Relaxed crystal structures

HgS (P3221), relaxed in r2SCAN+D4:
{"group": "P3_221", "cell": {"a": 4.2, "c": 9.573}, "sites": [["Hg", "3a", 0.2673, 0, "2/3"], ["S", "3b", 0.5162, 0, "1/6"]]}

Hg2NBr (P63/mmc), relaxed in r2SCAN+D4:
{"group": "P6_3/mmc", "cell": {"a": 6.637, "c": 11.064}, "sites": [["Hg", "6g", 0.5, 0, 0], ["Hg", "2c", "1/3", "2/3", 0.25], ["N", "4f", "1/3", "2/3", 0.066], ["Br", "2d", "1/3", "2/3", 0.75], ["Br", "2b", 0, 0, 0.25]]}

Hg3F2 (Pa-3), relaxed in r2SCAN+D4:
{"group": "Pa-3", "cell": {"a": 7.665}, "sites": [["Hg", "4a", 0, 0, 0], ["Hg", "8c", 0.1945, 0.1945, 0.1945], ["F", "8c", 0.3554, 0.3554, 0.3554]]}

Hg3(HF2)F (C2/m), relaxed in r2SCAN+D4:
{"group": "C2/m", "cell": {"a": 5.15, "b": 5.163, "c": 8.951, "beta": 104.45}, "sites": [["Hg", "2a", 0, 0, 0], ["Hg", "4i", 0.8441, 0, 0.2552], ["F", "2c", 0, 0, 0.5], ["H", "2d", 0, 0.5, 0.5], ["F", "4i", 0.4534, 0, 0.3668]]}

Hg2AuSe2F (C2/m), relaxed in r2SCAN+D4:
{"group": "C2/m", "cell": {"a": 7.794, "b": 6.744, "c": 5.92, "beta": 105.47}, "sites": [["Hg", "4f", 0.25, 0.25, 0.5], ["Au", "2b", 0, 0.5, 0], ["F", "2d", 0, 0.5, 0.5], ["Se", "4i", 0.1874, 0, 0.786]]}

Hg2AuSe2F (C2), relaxed in r2SCAN+D4:
{"group": "I2", "cell": {"a": 8.392, "b": 8.517, "c": 8.56, "beta": 100.75}, "sites": [["Hg", "2a", 0, 0.31, 0], ["Hg", "2b", 0, 0.6711, 0.5], ["Hg", "4c", 0.0453, -0.0033, 0.2259], ["Au", "4c", 0.7908, 0.2566, 0.3125], ["Se", "4c", 0.0755, 0.2871, 0.3], ["Se", "4c", 0.5041, 0.2046, 0.2916], ["F", "4c", 0.8198, 0.0613, -0.0031]]}

Hg4SeF2 (Fmm2), relaxed in r2SCAN+D4:
{"group": "Fmm2", "cell": {"a": 5.499, "b": 20.2, "c": 5.502}, "sites": [["Se", "4a", 0, 0, 0], ["Hg", "8c", 0, 0.0856, 0.334], ["Hg", "8c", 0, 0.1743, 0.6725], ["F", "8c", 0, 0.2886, 0.548]]}

Hg3F2 (Cmce), relaxed in r2SCAN+D4:
{"group": "Cmce", "cell": {"a": 5.14, "b": 5.235, "c": 14.133}, "sites": [["Hg", "4a", 0, 0, 0], ["Hg", "8f", 0, 0.3299, 0.1392], ["F", "8f", 0, 0.2329, 0.3026]]}

Hg4SF2 (Fmm2), relaxed in r2SCAN+D4:
{"group": "Fmm2", "cell": {"a": 5.328, "b": 20.618, "c": 5.341}, "sites": [["S", "4a", 0, 0, 0], ["Hg", "8c", 0, 0.0819, 0.3213], ["Hg", "8c", 0, 0.1749, 0.6441], ["F", "8c", 0, 0.2864, 0.5319]]}

Hg4SF2 (C2), relaxed in r2SCAN+D4:
{"group": "C2", "cell": {"a": 7.044, "b": 3.997, "c": 11.039, "beta": 94.04}, "sites": [["S", "2a", 0, 0, 0], ["Hg", "4c", 0.8676, 0.379, 0.1471], ["Hg", "4c", 0.8106, 0.6372, 0.3562], ["F", "4c", 0.663, 0.1044, 0.4356]]}

Hg6S3F2 (Fmm2), relaxed in r2SCAN+D4:
{"group": "Fmm2", "cell": {"a": 5.545, "b": 33.319, "c": 5.471}, "sites": [["S", "4a", 0, 0, 0], ["Hg", "8c", 0, 0.0506, 0.698], ["S", "8c", 0, 0.1018, 0.4001], ["Hg", "8c", 0, 0.151, 0.7219], ["Hg", "8c", 0, 0.2038, 0.0654], ["F", "8c", 0, 0.2734, 0.9406]]}

Hg4SF2 (Pnn2), relaxed in r2SCAN+D4:
{"group": "Pnn2", "cell": {"a": 19.781, "b": 3.821, "c": 3.879}, "sites": [["S", "2a", 0, 0, 0], ["Hg", "4c", 0.0802, 0.2958, 0.3626], ["Hg", "4c", 0.172, 0.6231, 0.7057], ["F", "4c", 0.2891, 0.5029, 0.5812]]}
